Relaxed structures from a DFT study of C2H2 adsorbed on bare Ru(0001)

They can include metastable forms and reference structures, such as a clean host or a free molecule. Learned potentials proposed many of the starting structures, and made any amorphous part.

A slab (C2H2Ru64), relaxed in rev-vdW-DF2 with the first 32 atoms held:
68
Lattice="10.8452 0 0 -5.4226 9.3922 0 0 0 27.1431" pbc="T T F"
Ru 0 1.565 5.026
Ru 2.711 1.565 5.026
Ru 5.423 1.565 5.026
Ru 8.134 1.565 5.026
Ru -1.356 3.914 5.026
Ru 1.356 3.914 5.026
Ru 4.066 3.914 5.026
Ru 6.779 3.914 5.026
Ru -2.711 6.262 5.026
Ru 0 6.262 5.026
Ru 2.711 6.262 5.026
Ru 5.423 6.262 5.026
Ru -4.066 8.609 5.026
Ru -1.356 8.609 5.026
Ru 1.356 8.609 5.026
Ru 4.066 8.609 5.026
Ru 1.356 0.783 7.164
Ru 4.066 0.783 7.164
Ru 6.779 0.783 7.164
Ru 9.49 0.783 7.164
Ru 0 3.131 7.164
Ru 2.711 3.131 7.164
Ru 5.423 3.131 7.164
Ru 8.134 3.131 7.164
Ru -1.356 5.479 7.164
Ru 1.356 5.479 7.164
Ru 4.066 5.479 7.164
Ru 6.779 5.479 7.164
Ru -2.711 7.827 7.164
Ru 0 7.827 7.164
Ru 2.711 7.827 7.164
Ru 5.423 7.827 7.164
Ru 0.006 1.558 9.297
Ru 2.72 1.558 9.291
Ru 5.426 1.563 9.298
Ru 8.147 1.554 9.299
Ru -1.351 3.92 9.307
Ru 1.362 3.91 9.291
Ru 4.078 3.909 9.291
Ru 6.785 3.894 9.282
Ru -2.701 6.256 9.27
Ru -0.003 6.255 9.307
Ru 2.721 6.26 9.297
Ru 5.431 6.254 9.297
Ru -4.056 8.607 9.297
Ru -1.335 8.614 9.282
Ru 1.372 8.604 9.299
Ru 4.076 8.605 9.284
Ru 2.712 3.131 11.346
Ru 1.365 0.808 11.358
Ru 4.067 0.772 11.355
Ru 6.78 0.782 11.354
Ru 9.507 0.776 11.353
Ru -0.004 3.142 11.354
Ru 5.432 3.137 11.355
Ru 8.139 3.086 11.352
Ru 6.728 5.42 11.424
Ru -1.334 5.467 11.415
Ru 1.344 5.476 11.354
Ru 4.049 5.458 11.357
Ru 0.041 7.845 11.352
Ru 2.726 7.816 11.353
Ru 5.474 7.797 11.412
Ru -2.685 7.9 11.424
C -2.769 6.295 12.845
C -4.006 7.009 12.916
H -2.252 5.997 13.773
H 6.406 7.258 13.894

A slab (C2H2Ru64), relaxed in vdW-DF2 with the first 32 atoms held:
68
Lattice="11.1785 0 0 -5.5893 9.6809 0 0 0 27.9774" pbc="T T F"
Ru 0 1.613 5.181
Ru 2.795 1.613 5.181
Ru 5.589 1.613 5.181
Ru 8.384 1.613 5.181
Ru -1.398 4.034 5.181
Ru 1.398 4.034 5.181
Ru 4.191 4.034 5.181
Ru 6.987 4.034 5.181
Ru -2.795 6.455 5.181
Ru 0 6.455 5.181
Ru 2.795 6.455 5.181
Ru 5.589 6.455 5.181
Ru -4.191 8.874 5.181
Ru -1.398 8.874 5.181
Ru 1.398 8.874 5.181
Ru 4.191 8.874 5.181
Ru 1.398 0.807 7.384
Ru 4.191 0.807 7.384
Ru 6.987 0.807 7.384
Ru 9.782 0.807 7.384
Ru 0 3.227 7.384
Ru 2.795 3.227 7.384
Ru 5.589 3.227 7.384
Ru 8.384 3.227 7.384
Ru -1.398 5.647 7.384
Ru 1.398 5.647 7.384
Ru 4.191 5.647 7.384
Ru 6.987 5.647 7.384
Ru -2.795 8.068 7.384
Ru 0 8.068 7.384
Ru 2.795 8.068 7.384
Ru 5.589 8.068 7.384
Ru -2.787 6.45 9.549
Ru 0.003 1.608 9.582
Ru 2.802 1.608 9.575
Ru 5.591 1.613 9.581
Ru 8.398 1.6 9.584
Ru -1.394 4.044 9.595
Ru 1.402 4.031 9.575
Ru 4.201 4.03 9.575
Ru 6.993 4.014 9.567
Ru -0.008 6.446 9.595
Ru 5.599 6.445 9.59
Ru 2.801 6.455 9.582
Ru -4.179 8.87 9.59
Ru -1.377 8.879 9.567
Ru 1.416 8.87 9.584
Ru 4.203 8.868 9.566
Ru 1.402 0.84 11.704
Ru 4.186 0.788 11.701
Ru 6.983 0.809 11.697
Ru 9.8 0.795 11.7
Ru -0.008 3.249 11.701
Ru 2.793 3.228 11.689
Ru 5.603 3.241 11.701
Ru 8.393 3.176 11.696
Ru 1.374 5.644 11.701
Ru 4.166 5.626 11.703
Ru 0.049 8.085 11.696
Ru 2.815 8.057 11.699
Ru -1.383 5.639 11.76
Ru 6.904 5.552 11.786
Ru 5.657 8.029 11.771
Ru -2.754 8.187 11.786
C -2.919 6.526 13.223
C -4.139 7.23 13.309
H -2.384 6.217 14.124
H 6.61 7.477 14.28

A slab (C2H2Ru64), relaxed in RPBE with the first 32 atoms held:
68
Lattice="10.939 0 0 -5.4695 9.4735 0 0 0 27.378" pbc="T T F"
Ru 0 1.579 5.07
Ru 2.735 1.579 5.07
Ru 5.47 1.579 5.07
Ru 8.204 1.579 5.07
Ru -1.368 3.947 5.07
Ru 1.368 3.947 5.07
Ru 4.102 3.947 5.07
Ru 6.837 3.947 5.07
Ru -2.735 6.316 5.07
Ru 0 6.316 5.07
Ru 2.735 6.316 5.07
Ru 5.469 6.316 5.07
Ru -4.102 8.684 5.07
Ru -1.368 8.684 5.07
Ru 1.368 8.684 5.07
Ru 4.102 8.684 5.07
Ru 1.368 0.79 7.226
Ru 4.102 0.79 7.226
Ru 6.837 0.79 7.226
Ru 9.572 0.79 7.226
Ru 0 3.158 7.226
Ru 2.735 3.158 7.226
Ru 5.469 3.158 7.226
Ru 8.204 3.158 7.226
Ru -1.368 5.526 7.226
Ru 1.368 5.526 7.226
Ru 4.102 5.526 7.226
Ru 6.837 5.526 7.226
Ru -2.735 7.895 7.226
Ru 0 7.895 7.226
Ru 2.735 7.895 7.226
Ru 5.47 7.895 7.226
Ru -2.723 6.309 9.347
Ru 0.006 1.571 9.378
Ru 2.745 1.571 9.372
Ru 5.474 1.577 9.379
Ru 8.218 1.567 9.38
Ru 1.374 3.944 9.371
Ru 4.114 3.943 9.372
Ru 6.843 3.928 9.363
Ru -1.363 3.954 9.388
Ru -0.004 6.309 9.388
Ru 2.744 6.314 9.378
Ru 5.478 6.308 9.378
Ru -4.091 8.681 9.378
Ru -1.347 8.688 9.363
Ru 1.385 8.679 9.38
Ru 4.112 8.678 9.365
Ru 4.1 0.778 11.449
Ru 6.839 0.788 11.447
Ru 9.587 0.783 11.447
Ru 8.21 3.111 11.446
Ru -0.004 3.171 11.448
Ru 2.735 3.158 11.439
Ru 5.479 3.166 11.449
Ru 1.354 5.523 11.448
Ru 0.043 7.913 11.446
Ru 2.748 7.885 11.447
Ru 1.377 0.816 11.451
Ru -1.349 5.516 11.51
Ru 4.085 5.505 11.45
Ru 6.788 5.469 11.526
Ru 5.527 7.861 11.508
Ru -2.709 7.966 11.526
C -2.796 6.351 12.956
C -4.038 7.069 13.024
H -2.287 6.056 13.886
H 6.471 7.318 14.002
